Relaxed structures from a DFT study of an adatom of Li on free-standing monolayer 2H-WSe2

They can include metastable forms and reference structures, such as a clean host or a free molecule. Learned potentials proposed many of the starting structures, and made any amorphous part.

A slab (LiSe72W36, charge -2, net moment 1 μB), relaxed in r2SCAN+rVV10:
109
Lattice="19.7951 0 0 -9.8975 17.143 0 0 0 19" pbc="T T F"
Se 0.013 1.908 6.942
Se 6.591 1.898 7.14
Se 13.191 1.9 7.138
Se 4.956 4.768 7.141
Se 8.245 4.757 7.149
Se -3.297 7.618 7.143
Se 3.288 7.616 7.141
Se 6.594 7.618 7.149
Se 9.893 7.617 7.145
Se -6.6 13.338 7.144
Se -0.003 13.333 7.149
Se 6.592 13.334 7.14
Se 9.895 13.315 7.15
Se 3.262 1.94 7.196
Se 9.891 1.903 7.154
Se 16.527 1.941 7.214
Se -1.662 4.711 7.202
Se 1.66 4.727 7.184
Se 11.539 4.758 7.155
Se 14.832 4.768 7.156
Se -0.006 7.595 7.154
Se 13.195 7.624 7.154
Se -4.95 10.477 7.152
Se -1.651 10.471 7.157
Se 1.643 10.47 7.157
Se 4.945 10.473 7.157
Se 8.242 10.472 7.153
Se 11.551 10.474 7.153
Se -3.306 13.338 7.156
Se 3.304 13.341 7.164
Se -8.305 16.209 7.208
Se -4.973 16.201 7.155
Se -1.659 16.19 7.156
Se 1.655 16.193 7.163
Se 4.971 16.207 7.162
Se 8.285 16.194 7.206
W 3.293 0.01 8.825
W 6.585 0.004 8.817
W 9.889 0 8.817
W 13.206 0.014 8.825
W -0.022 0.24 8.838
W -1.429 2.734 8.84
W 1.473 2.779 8.831
W 8.233 2.848 8.814
W 11.549 2.842 8.818
W 4.989 2.887 8.817
W 14.772 2.884 8.825
W 0.006 5.707 8.825
W 3.341 5.731 8.818
W 6.597 5.713 8.813
W 9.887 5.718 8.813
W 13.185 5.72 8.816
W 16.452 5.742 8.824
W -4.937 8.575 8.817
W -1.655 8.56 8.819
W 1.644 8.558 8.817
W 4.934 8.56 8.813
W 8.247 8.563 8.812
W 11.536 8.568 8.813
W -6.593 11.438 8.817
W -3.305 11.429 8.817
W -0.004 11.434 8.817
W 3.294 11.426 8.817
W 6.593 11.439 8.817
W 9.897 11.417 8.816
W 8.243 14.208 8.825
W 11.541 14.231 8.824
W -4.961 14.29 8.819
W -1.648 14.283 8.817
W 1.639 14.282 8.819
W 4.965 14.293 8.825
W 6.597 17.14 8.836
Se 3.283 1.938 10.458
Se 6.595 1.899 10.492
Se 9.887 1.904 10.477
Se 13.176 1.902 10.507
Se 16.492 1.963 10.458
Se -1.661 4.731 10.461
Se 1.667 4.747 10.471
Se 4.961 4.77 10.49
Se 8.245 4.759 10.476
Se 11.534 4.761 10.475
Se 14.821 4.781 10.487
Se -3.299 7.626 10.497
Se -0.004 7.603 10.486
Se 3.292 7.619 10.491
Se 6.595 7.618 10.476
Se 9.892 7.616 10.48
Se 13.191 7.627 10.475
Se -4.95 10.477 10.481
Se -1.651 10.473 10.477
Se 1.644 10.47 10.476
Se 4.945 10.468 10.473
Se 8.243 10.466 10.476
Se 11.551 10.469 10.477
Se -6.594 13.332 10.495
Se -3.304 13.337 10.478
Se -0.005 13.332 10.485
Se 3.298 13.335 10.476
Se 6.586 13.319 10.504
Se 9.901 13.299 10.493
Se -8.287 16.2 10.453
Se -4.965 16.198 10.485
Se -1.659 16.19 10.478
Se 1.648 16.191 10.477
Se 4.955 16.197 10.497
Se 8.285 16.152 10.466
Se 0.03 1.916 10.77
Li 17.975 0.855 12.058

A slab (LiSe72W36, net moment 1 μB), relaxed in HSE06:
109
Lattice="19.7233 0 0 -9.8616 17.0809 0 0 0 19" pbc="T T F"
Se 3.321 1.917 7.099
Se 6.59 1.902 7.099
Se 9.869 1.899 7.093
Se 13.153 1.896 7.098
Se 16.44 1.887 7.111
Se -1.638 4.728 7.106
Se 8.226 4.749 7.091
Se 11.511 4.746 7.093
Se 14.798 4.737 7.102
Se 1.651 4.751 7.091
Se 4.942 4.755 7.099
Se -3.286 7.587 7.095
Se 0 7.584 7.101
Se 3.289 7.592 7.094
Se 6.58 7.597 7.093
Se 9.866 7.596 7.093
Se 13.151 7.593 7.093
Se -4.934 10.441 7.095
Se -1.647 10.436 7.092
Se 1.64 10.436 7.093
Se 4.926 10.436 7.092
Se 8.219 10.442 7.098
Se 11.502 10.446 7.102
Se -6.586 13.298 7.106
Se -3.294 13.288 7.101
Se -0.004 13.283 7.093
Se 3.282 13.282 7.096
Se 6.568 13.277 7.11
Se 9.855 13.294 7.111
Se -4.921 16.135 7.091
Se -1.642 16.133 7.094
Se 1.639 16.128 7.092
Se 4.921 16.13 7.111
Se 8.164 16.101 7.081
Se 0.029 1.868 7.17
Se -8.229 16.172 7.17
W 9.864 0 8.755
W 13.133 -0.002 8.761
W 3.368 0.052 8.775
W 11.51 2.849 8.756
W 14.792 2.839 8.767
W 18.063 2.847 8.778
W 1.729 2.89 8.775
W 4.954 2.86 8.765
W 8.233 2.853 8.755
W -3.283 5.693 8.761
W 0.006 5.685 8.765
W 3.287 5.701 8.76
W 6.588 5.703 8.755
W 9.867 5.697 8.754
W 13.151 5.696 8.756
W -4.931 8.54 8.755
W -1.645 8.541 8.756
W 1.645 8.54 8.756
W 4.932 8.542 8.755
W 8.222 8.543 8.756
W 11.509 8.541 8.756
W -6.573 11.391 8.761
W -3.287 11.385 8.756
W -0.004 11.384 8.754
W 3.282 11.384 8.756
W 6.565 11.374 8.761
W 9.855 11.391 8.768
W -4.935 14.243 8.765
W -1.643 14.235 8.756
W 1.638 14.231 8.756
W 4.917 14.226 8.766
W 8.203 14.227 8.78
W 11.497 14.219 8.778
W 9.724 17.001 8.799
W -3.28 17.076 8.76
W 6.561 17.071 8.78
Se 0.03 1.923 10.405
Se 3.339 1.928 10.446
Se 6.6 1.903 10.42
Se 9.869 1.899 10.417
Se 13.141 1.897 10.424
Se 16.424 1.899 10.44
Se -1.645 4.749 10.429
Se 8.228 4.75 10.417
Se 11.509 4.747 10.417
Se 14.792 4.747 10.42
Se 1.657 4.771 10.442
Se 4.948 4.764 10.42
Se -3.287 7.594 10.418
Se 0 7.593 10.416
Se 3.29 7.598 10.418
Se 6.579 7.597 10.417
Se 9.866 7.593 10.417
Se 13.151 7.593 10.418
Se -4.929 10.437 10.418
Se -1.645 10.437 10.418
Se 1.638 10.436 10.416
Se 4.921 10.431 10.421
Se 8.214 10.432 10.424
Se 11.507 10.436 10.42
Se -6.571 13.281 10.429
Se -3.285 13.284 10.416
Se -0.004 13.281 10.416
Se 3.273 13.277 10.422
Se 6.551 13.258 10.426
Se 9.857 13.274 10.44
Se -8.182 16.145 10.405
Se -4.901 16.13 10.442
Se -1.636 16.131 10.418
Se 1.632 16.127 10.421
Se 4.896 16.125 10.426
Se 8.113 16.071 10.502
Li 9.853 17.076 11.919

A slab (LiSe72W36, charge -1, net moment 2 μB), relaxed in HSE06:
109
Lattice="19.7233 0 0 -9.8616 17.0809 0 0 0 19" pbc="T T F"
Se 3.297 1.902 7.115
Se 6.576 1.9 7.127
Se 9.862 1.897 7.111
Se 13.149 1.901 7.126
Se 16.428 1.903 7.115
Se -1.643 4.742 7.135
Se 1.644 4.742 7.135
Se 4.934 4.743 7.126
Se 8.219 4.744 7.119
Se 11.506 4.744 7.119
Se 14.79 4.743 7.126
Se -3.287 7.593 7.12
Se 0 7.592 7.114
Se 3.288 7.593 7.12
Se 6.575 7.591 7.111
Se 9.862 7.591 7.119
Se 13.15 7.591 7.111
Se -4.929 10.437 7.121
Se -1.644 10.438 7.12
Se 1.645 10.438 7.12
Se 4.93 10.437 7.12
Se 8.221 10.436 7.126
Se 11.504 10.436 7.127
Se -6.576 13.286 7.136
Se -3.286 13.285 7.114
Se 0 13.286 7.12
Se 3.287 13.284 7.114
Se 6.577 13.286 7.135
Se 9.862 13.274 7.115
Se -4.933 16.133 7.136
Se -1.641 16.131 7.121
Se 1.643 16.131 7.12
Se 4.934 16.133 7.135
Se 0.001 1.897 7.169
Se -8.218 16.132 7.17
Se 8.22 16.132 7.17
W 0 0.001 8.824
W 3.312 0.043 8.798
W 6.583 0 8.782
W 9.862 0.009 8.777
W 13.142 0 8.781
W 16.412 0.043 8.797
W 1.694 2.846 8.797
W 4.925 2.843 8.788
W 8.231 2.844 8.777
W 11.494 2.844 8.777
W 14.8 2.843 8.787
W 18.031 2.846 8.798
W -3.291 5.701 8.782
W 0.001 5.712 8.786
W 3.292 5.7 8.781
W 6.579 5.705 8.777
W 9.862 5.693 8.775
W 13.146 5.705 8.777
W -1.635 8.537 8.778
W 1.636 8.537 8.777
W 4.94 8.535 8.776
W 8.211 8.531 8.777
W 11.514 8.531 8.777
W 14.785 8.535 8.777
W -6.57 11.38 8.782
W -3.285 11.395 8.778
W 0.001 11.387 8.776
W 3.286 11.395 8.777
W 6.571 11.38 8.781
W 9.862 11.394 8.787
W -4.915 14.224 8.787
W -1.65 14.228 8.778
W 1.651 14.228 8.777
W 4.916 14.225 8.786
W 8.244 14.19 8.797
W 11.48 14.19 8.798
Se 6.586 1.901 10.437
Se 9.863 1.897 10.442
Se 13.139 1.901 10.437
Se 0.001 1.958 10.447
Se 8.221 4.745 10.433
Se 11.504 4.745 10.433
Se -1.65 4.762 10.441
Se 1.651 4.762 10.441
Se 4.94 4.752 10.437
Se 14.785 4.752 10.437
Se -3.288 7.599 10.436
Se 0.001 7.601 10.446
Se 3.29 7.598 10.435
Se 6.575 7.591 10.442
Se 9.862 7.589 10.433
Se 13.15 7.591 10.442
Se -4.925 10.433 10.436
Se -1.642 10.438 10.433
Se 1.644 10.438 10.433
Se 4.926 10.433 10.435
Se 8.216 10.427 10.437
Se 11.508 10.427 10.437
Se -6.562 13.27 10.442
Se -3.278 13.28 10.447
Se 0.001 13.284 10.433
Se 3.279 13.28 10.446
Se 6.563 13.27 10.441
Se -8.166 16.101 10.447
Se -4.911 16.129 10.441
Se -1.636 16.13 10.436
Se 1.637 16.13 10.435
Se 4.913 16.129 10.441
Se 8.166 16.101 10.447
Se 3.314 1.913 10.476
Se 16.411 1.912 10.476
Se 9.862 13.255 10.476
Li -0.001 0 11.889

A slab (LiSe72W36, charge -1), relaxed in HSE06:
109
Lattice="19.7233 0 0 -9.8616 17.0809 0 0 0 19" pbc="T T F"
Se 8.163 16.098 7.013
Se 1.651 4.743 7.148
Se -4.925 16.133 7.147
Se 3.333 1.92 7.156
Se 6.595 1.899 7.16
Se 9.874 1.895 7.154
Se 13.155 1.893 7.153
Se 16.451 1.863 7.176
Se -1.633 4.709 7.165
Se 8.23 4.748 7.151
Se 11.516 4.743 7.153
Se 14.807 4.722 7.166
Se 4.945 4.756 7.16
Se -3.284 7.58 7.156
Se 0.001 7.575 7.163
Se 3.29 7.588 7.154
Se 6.581 7.597 7.153
Se 9.869 7.595 7.153
Se 13.153 7.59 7.153
Se -4.936 10.441 7.156
Se -1.646 10.433 7.151
Se 1.642 10.434 7.154
Se 4.928 10.438 7.151
Se 8.22 10.44 7.152
Se 11.497 10.455 7.165
Se -6.597 13.306 7.164
Se -3.298 13.288 7.162
Se -0.001 13.281 7.154
Se 3.29 13.283 7.151
Se 6.591 13.294 7.194
Se 9.841 13.311 7.176
Se -1.641 16.131 7.154
Se 1.646 16.125 7.152
Se 4.95 16.137 7.194
Se 0.04 1.826 7.257
Se -8.258 16.197 7.255
W 13.127 0.009 8.821
W 3.382 0.067 8.835
W 11.515 2.845 8.815
W 14.786 2.821 8.829
W 18.069 2.836 8.84
W 1.754 2.89 8.836
W 4.961 2.86 8.824
W 8.239 2.852 8.814
W -3.273 5.682 8.821
W 0.006 5.673 8.826
W 3.284 5.698 8.82
W 6.592 5.703 8.814
W 9.871 5.695 8.812
W 13.157 5.691 8.815
W -4.93 8.537 8.814
W -1.645 8.537 8.815
W 1.647 8.536 8.815
W 4.931 8.542 8.814
W 8.224 8.544 8.815
W 11.511 8.543 8.815
W -6.574 11.399 8.82
W -3.288 11.383 8.814
W -0.004 11.381 8.813
W 3.284 11.388 8.815
W 6.575 11.356 8.82
W 9.839 11.388 8.827
W -4.942 14.244 8.825
W -1.642 14.234 8.815
W 1.646 14.226 8.815
W 4.914 14.222 8.828
W 11.493 14.226 8.839
W 8.221 14.344 8.845
W 6.673 17.024 8.845
W -3.281 17.07 8.82
W 0.005 17.074 8.814
W 9.597 16.925 8.867
Se 0.042 1.887 10.446
Se -8.204 16.168 10.446
Se 3.352 1.93 10.511
Se 6.606 1.9 10.478
Se 9.873 1.895 10.474
Se 13.143 1.894 10.489
Se 16.435 1.88 10.506
Se -1.64 4.733 10.492
Se 8.232 4.749 10.475
Se 11.513 4.745 10.474
Se 14.8 4.733 10.476
Se 1.657 4.764 10.507
Se 4.952 4.764 10.478
Se -3.285 7.587 10.476
Se 0.001 7.586 10.473
Se 3.292 7.595 10.477
Se 6.581 7.597 10.474
Se 9.869 7.593 10.474
Se 13.153 7.591 10.475
Se -4.931 10.437 10.475
Se -1.645 10.434 10.476
Se 1.64 10.434 10.473
Se 4.923 10.432 10.48
Se 8.214 10.429 10.489
Se 11.502 10.444 10.475
Se -6.58 13.288 10.491
Se -3.289 13.283 10.472
Se -0.002 13.279 10.473
Se 3.278 13.276 10.487
Se 6.573 13.271 10.467
Se 9.849 13.287 10.504
Se -4.904 16.128 10.506
Se -1.636 16.129 10.477
Se 1.638 16.123 10.481
Se 4.921 16.132 10.469
Se 8.1 16.061 10.717
Li 0.023 0.01 11.987

A slab (LiSe72W36, charge +1), relaxed in rev-vdW-DF2:
109
Lattice="19.8263 0 0 -9.9132 17.1701 0 0 0 19" pbc="T T F"
Se 0 1.905 7.049
Se 3.307 1.91 7.023
Se 6.609 1.91 7.014
Se 9.913 1.909 7.008
Se 13.217 1.91 7.013
Se 16.519 1.91 7.022
Se -1.655 4.766 7.021
Se 1.655 4.765 7.021
Se 4.958 4.768 7.014
Se 8.262 4.77 7.007
Se 11.565 4.77 7.007
Se 14.868 4.768 7.014
Se -3.306 7.63 7.01
Se 0 7.627 7.013
Se 3.306 7.63 7.01
Se 6.61 7.63 7.008
Se 9.913 7.63 7.007
Se 13.216 7.631 7.008
Se -4.958 10.492 7.01
Se -1.653 10.492 7.009
Se 1.653 10.492 7.008
Se 4.958 10.492 7.01
Se 8.263 10.492 7.014
Se 11.564 10.492 7.014
Se -6.614 13.354 7.021
Se -3.309 13.357 7.013
Se 0 13.355 7.008
Se 3.308 13.357 7.013
Se 6.614 13.354 7.021
Se 9.913 13.351 7.023
Se -8.263 16.218 7.049
Se -4.959 16.22 7.021
Se -1.653 16.218 7.01
Se 1.652 16.218 7.009
Se 4.959 16.22 7.021
Se 8.264 16.218 7.048
W 0 0 8.729
W 3.318 0.013 8.713
W 6.614 0.003 8.697
W 9.913 0.002 8.691
W 13.212 0.003 8.696
W 16.508 0.013 8.712
W 1.67 2.867 8.713
W 4.962 2.865 8.703
W 8.263 2.864 8.692
W 11.563 2.864 8.691
W 14.864 2.865 8.702
W 18.156 2.867 8.713
W 0 5.721 8.701
W 3.309 5.726 8.697
W 6.612 5.724 8.692
W 9.913 5.723 8.69
W 13.214 5.724 8.692
W 16.517 5.726 8.696
W -1.654 8.585 8.692
W 1.654 8.585 8.692
W 4.958 8.584 8.691
W 8.262 8.582 8.692
W 11.564 8.582 8.692
W 14.868 8.584 8.691
W -3.305 11.446 8.692
W 0 11.447 8.689
W 3.305 11.446 8.691
W 6.609 11.441 8.697
W 9.913 11.441 8.702
W 13.218 11.441 8.697
W -4.959 14.31 8.701
W -1.652 14.31 8.691
W 1.652 14.31 8.691
W 4.958 14.309 8.7
W 8.266 14.29 8.713
W 11.561 14.29 8.713
Se 3.323 1.918 10.396
Se 6.62 1.911 10.379
Se 9.913 1.909 10.374
Se 13.207 1.911 10.378
Se 16.503 1.918 10.395
Se 0 1.951 10.389
Se -1.661 4.786 10.384
Se 1.661 4.786 10.385
Se 4.965 4.777 10.379
Se 8.264 4.771 10.374
Se 11.563 4.771 10.374
Se 14.862 4.777 10.378
Se -3.307 7.636 10.375
Se 0 7.636 10.375
Se 3.307 7.636 10.375
Se 6.61 7.631 10.374
Se 9.913 7.628 10.374
Se 13.216 7.63 10.374
Se -4.953 10.488 10.375
Se -1.651 10.493 10.372
Se 1.651 10.493 10.372
Se 4.953 10.488 10.375
Se 8.258 10.482 10.379
Se 11.568 10.482 10.379
Se -6.599 13.339 10.385
Se 6.599 13.339 10.384
Se 9.913 13.333 10.396
Se -3.3 13.352 10.375
Se 0 13.354 10.372
Se 3.3 13.352 10.375
Se -8.224 16.195 10.389
Se -4.938 16.216 10.385
Se -1.646 16.216 10.375
Se 1.647 16.216 10.375
Se 4.938 16.216 10.384
Se 8.223 16.195 10.389
Li 19.823 -0.002 11.993

A slab (LiSe162W81, charge +1), relaxed in r2SCAN+rVV10:
244
Lattice="29.6926 0 0 -14.8463 25.7145 0 0 0 19" pbc="T T F"
Se 9.894 1.906 7.036
Se 13.195 1.906 7.024
Se 16.497 1.906 7.024
Se 19.798 1.906 7.034
Se 8.246 4.761 7.038
Se 11.546 4.762 7.025
Se 14.846 4.762 7.02
Se 18.147 4.762 7.025
Se 21.446 4.761 7.037
Se -3.299 7.613 7.045
Se 3.299 7.613 7.045
Se 6.598 7.616 7.036
Se 9.897 7.618 7.025
Se 13.196 7.619 7.019
Se 16.496 7.619 7.019
Se 19.796 7.618 7.025
Se 23.094 7.616 7.034
Se -4.949 10.472 7.029
Se -1.65 10.469 7.032
Se 1.649 10.469 7.033
Se 4.949 10.472 7.029
Se 8.248 10.475 7.024
Se 11.547 10.476 7.02
Se 14.846 10.477 7.019
Se 18.145 10.476 7.02
Se 21.444 10.475 7.024
Se -6.6 13.333 7.023
Se -3.3 13.33 7.023
Se 0 13.329 7.023
Se 3.3 13.33 7.023
Se 6.6 13.333 7.023
Se 9.899 13.334 7.024
Se 13.197 13.335 7.025
Se 16.495 13.335 7.025
Se 19.794 13.334 7.024
Se -8.251 16.192 7.029
Se -4.952 16.191 7.023
Se -1.651 16.19 7.019
Se 1.651 16.19 7.019
Se 4.952 16.191 7.023
Se 8.251 16.192 7.029
Se 11.55 16.193 7.034
Se 14.846 16.193 7.038
Se 18.143 16.193 7.036
Se -3.303 19.05 7.023
Se 0 19.049 7.019
Se 3.303 19.05 7.023
Se -9.903 19.051 7.045
Se -6.604 19.052 7.033
Se 6.605 19.051 7.032
Se 9.903 19.051 7.045
Se -4.955 21.908 7.033
Se -1.652 21.907 7.023
Se 1.652 21.907 7.023
Se 4.955 21.908 7.032
Se -6.604 24.765 7.045
Se -3.302 24.764 7.029
Se 0 24.764 7.023
Se 3.302 24.764 7.029
Se 6.603 24.765 7.044
Se 0 1.901 7.106
Se 3.3 1.905 7.077
Se 6.595 1.906 7.056
Se 23.098 1.906 7.055
Se 26.393 1.905 7.076
Se -1.651 4.754 7.07
Se 1.651 4.754 7.07
Se 4.948 4.758 7.056
Se 24.744 4.758 7.055
Se 0 7.609 7.051
Se 13.2 19.05 7.056
Se 16.493 19.05 7.056
Se -11.555 21.908 7.07
Se -8.257 21.91 7.051
Se 8.257 21.91 7.051
Se 11.555 21.907 7.069
Se 14.846 21.904 7.076
Se -13.2 24.764 7.106
Se -9.903 24.767 7.07
Se 9.903 24.767 7.069
Se 13.201 24.764 7.105
W 6.605 0.003 8.723
W 9.9 0.002 8.701
W 13.198 0.002 8.69
W 16.495 0.002 8.69
W 19.792 0.003 8.701
W 23.087 0.003 8.722
W 26.379 0.013 8.75
W 4.956 2.861 8.732
W 8.253 2.861 8.708
W 11.55 2.859 8.693
W 14.846 2.859 8.687
W 18.143 2.859 8.693
W 21.439 2.861 8.708
W 24.737 2.861 8.731
W 0 5.713 8.73
W 3.305 5.719 8.723
W 6.604 5.717 8.709
W 9.901 5.716 8.694
W 13.198 5.716 8.686
W 16.495 5.716 8.686
W 19.792 5.716 8.694
W 23.088 5.717 8.708
W 26.388 5.719 8.722
W -4.952 8.573 8.701
W -1.651 8.572 8.708
W 1.651 8.572 8.708
W 4.952 8.573 8.701
W 8.251 8.573 8.693
W 11.549 8.572 8.686
W 14.846 8.572 8.684
W 18.144 8.572 8.686
W 21.442 8.573 8.693
W -6.6 11.429 8.69
W -3.3 11.428 8.693
W 0 11.428 8.694
W 3.3 11.428 8.693
W 6.6 11.429 8.69
W 9.899 11.428 8.687
W 13.197 11.427 8.686
W 16.495 11.427 8.686
W 19.794 11.428 8.687
W -8.249 14.284 8.69
W -4.95 14.285 8.687
W -1.65 14.285 8.686
W 1.65 14.285 8.686
W 4.95 14.285 8.687
W 8.249 14.284 8.69
W 11.548 14.283 8.693
W 14.846 14.282 8.694
W 18.145 14.283 8.693
W -9.898 17.14 8.701
W -6.599 17.142 8.693
W -3.3 17.143 8.686
W 0 17.143 8.683
W 3.3 17.143 8.686
W 6.599 17.142 8.693
W 9.898 17.139 8.701
W 13.197 17.137 8.708
W 16.496 17.137 8.708
W -8.249 19.999 8.708
W -4.949 20.001 8.694
W -1.65 20.001 8.686
W 1.65 20.001 8.686
W 4.949 20 8.693
W 8.249 19.999 8.708
W 11.546 19.993 8.722
W 14.846 19.992 8.732
W 18.146 19.993 8.723
W -9.899 22.858 8.73
W -6.597 22.859 8.708
W -3.299 22.858 8.693
W 0 22.858 8.687
W 3.299 22.858 8.693
W 6.597 22.859 8.707
W 9.898 22.858 8.729
W 0 0 8.77
W 3.314 0.013 8.751
W 1.668 2.863 8.751
W 28.024 2.864 8.75
W 13.2 22.838 8.75
W 16.492 22.838 8.75
Se -1.649 16.191 10.349
Se 1.649 16.191 10.349
Se 0 19.047 10.349
Se 3.322 1.918 10.414
Se 6.618 1.91 10.386
Se 9.909 1.907 10.366
Se 13.201 1.906 10.355
Se 16.492 1.906 10.355
Se 19.783 1.908 10.366
Se 23.075 1.91 10.385
Se 26.37 1.918 10.414
Se 0 1.951 10.413
Se -1.661 4.785 10.399
Se 1.661 4.785 10.399
Se 4.963 4.776 10.386
Se 8.26 4.769 10.369
Se 11.554 4.765 10.356
Se 14.846 4.764 10.352
Se 18.139 4.765 10.356
Se 21.433 4.769 10.369
Se 24.729 4.776 10.385
Se -3.306 7.633 10.376
Se 0 7.632 10.379
Se 3.306 7.633 10.376
Se 6.606 7.628 10.366
Se 9.904 7.623 10.356
Se 13.199 7.62 10.351
Se 16.494 7.62 10.351
Se 19.789 7.623 10.356
Se 23.086 7.628 10.366
Se -4.952 10.483 10.359
Se -1.651 10.485 10.363
Se 1.651 10.484 10.363
Se 4.952 10.483 10.359
Se 8.251 10.479 10.355
Se 11.549 10.475 10.352
Se 14.846 10.474 10.351
Se 18.144 10.475 10.352
Se 21.441 10.479 10.355
Se -6.598 13.334 10.354
Se -3.299 13.337 10.353
Se 0 13.338 10.353
Se 3.299 13.337 10.353
Se 6.598 13.334 10.354
Se 9.897 13.329 10.355
Se 13.196 13.326 10.356
Se 16.496 13.326 10.356
Se 19.796 13.329 10.355
Se -8.244 16.184 10.359
Se -4.946 16.189 10.353
Se 4.946 16.189 10.353
Se 8.244 16.184 10.359
Se 11.544 16.179 10.366
Se 14.846 16.177 10.369
Se 18.149 16.179 10.366
Se -9.889 19.035 10.376
Se -6.592 19.042 10.363
Se -3.296 19.046 10.353
Se 3.296 19.046 10.353
Se 6.592 19.043 10.363
Se 9.889 19.035 10.376
Se 13.192 19.028 10.386
Se 16.501 19.028 10.386
Se -11.533 21.884 10.399
Se -8.237 21.898 10.379
Se -4.941 21.902 10.363
Se -1.647 21.903 10.353
Se 1.647 21.903 10.353
Se 4.941 21.902 10.362
Se 8.237 21.898 10.379
Se 11.533 21.884 10.398
Se 14.846 21.878 10.414
Se -13.157 24.739 10.413
Se 13.156 24.739 10.413
Se -9.872 24.76 10.399
Se -6.583 24.761 10.376
Se -3.292 24.762 10.359
Se 0 24.762 10.354
Se 3.292 24.762 10.359
Se 6.583 24.761 10.375
Se 9.872 24.76 10.398
Li 0 0 11.981

A slab (LiSe72W36, net moment 1 μB), relaxed in rev-vdW-DF2:
109
Lattice="19.8263 0 0 -9.9132 17.1701 0 0 0 19" pbc="T T F"
Se 3.307 1.91 7.044
Se 9.913 1.909 7.037
Se 16.518 1.91 7.043
Se 8.262 4.77 7.041
Se 11.564 4.77 7.041
Se -3.304 7.631 7.047
Se 0 7.629 7.042
Se 3.304 7.631 7.047
Se 6.609 7.63 7.037
Se 9.913 7.629 7.041
Se 13.216 7.63 7.037
Se -4.956 10.492 7.047
Se -1.653 10.493 7.044
Se 1.652 10.492 7.044
Se 4.956 10.492 7.047
Se -3.307 13.355 7.042
Se 0 13.354 7.043
Se 3.306 13.355 7.042
Se 9.913 13.35 7.043
Se -1.652 16.216 7.047
Se 1.651 16.216 7.047
Se 0 1.9 7.081
Se 6.609 1.912 7.052
Se 13.217 1.912 7.052
Se -1.653 4.761 7.061
Se 1.652 4.762 7.061
Se 4.96 4.768 7.052
Se 14.865 4.768 7.052
Se 8.264 10.49 7.052
Se 11.561 10.49 7.051
Se -6.616 13.358 7.06
Se 6.615 13.358 7.06
Se -8.268 16.22 7.08
Se -4.964 16.22 7.059
Se 4.963 16.22 7.06
Se 8.268 16.22 7.08
W 3.311 0.029 8.744
W 6.613 0.002 8.729
W 9.913 0.008 8.724
W 13.212 0.002 8.729
W 16.515 0.029 8.744
W 1.681 2.853 8.744
W 4.951 2.858 8.735
W 8.272 2.865 8.725
W 11.554 2.864 8.725
W 14.875 2.858 8.734
W 18.145 2.852 8.744
W 0 5.732 8.735
W 3.309 5.727 8.73
W 6.617 5.731 8.725
W 9.913 5.723 8.723
W 13.209 5.731 8.725
W 16.517 5.727 8.73
W -1.646 8.585 8.726
W 1.646 8.585 8.726
W 4.963 8.581 8.725
W 8.258 8.574 8.725
W 11.568 8.574 8.725
W 14.862 8.581 8.725
W 0 11.447 8.724
W 6.607 11.441 8.729
W 13.218 11.441 8.729
W -3.302 11.452 8.726
W 3.301 11.452 8.726
W 9.913 11.453 8.734
W -4.95 14.304 8.734
W -1.655 14.303 8.725
W 1.655 14.303 8.725
W 4.949 14.304 8.734
W 8.283 14.287 8.743
W 11.543 14.287 8.743
W -0.001 0 8.767
Se 3.323 1.918 10.441
Se 6.619 1.913 10.407
Se 9.913 1.908 10.412
Se 13.207 1.912 10.407
Se 16.502 1.918 10.441
Se 0 1.955 10.427
Se -1.66 4.781 10.411
Se 1.659 4.781 10.411
Se 4.966 4.776 10.407
Se 8.264 4.771 10.407
Se 11.561 4.771 10.407
Se 14.86 4.776 10.407
Se -3.306 7.637 10.405
Se 0 7.638 10.415
Se 3.306 7.637 10.406
Se 6.61 7.63 10.412
Se 9.913 7.627 10.407
Se 13.216 7.63 10.412
Se -4.953 10.489 10.405
Se -1.651 10.494 10.406
Se 1.651 10.494 10.406
Se 4.952 10.489 10.405
Se 8.26 10.481 10.406
Se 11.566 10.481 10.406
Se -6.602 13.343 10.41
Se 6.602 13.343 10.41
Se 9.913 13.332 10.441
Se -3.299 13.351 10.414
Se 0 13.353 10.406
Se 3.298 13.351 10.414
Se -8.22 16.192 10.426
Se -4.944 16.216 10.41
Se -1.647 16.214 10.405
Se 1.646 16.215 10.405
Se 4.943 16.216 10.41
Se 8.218 16.192 10.426
Li 19.824 -0.001 11.963
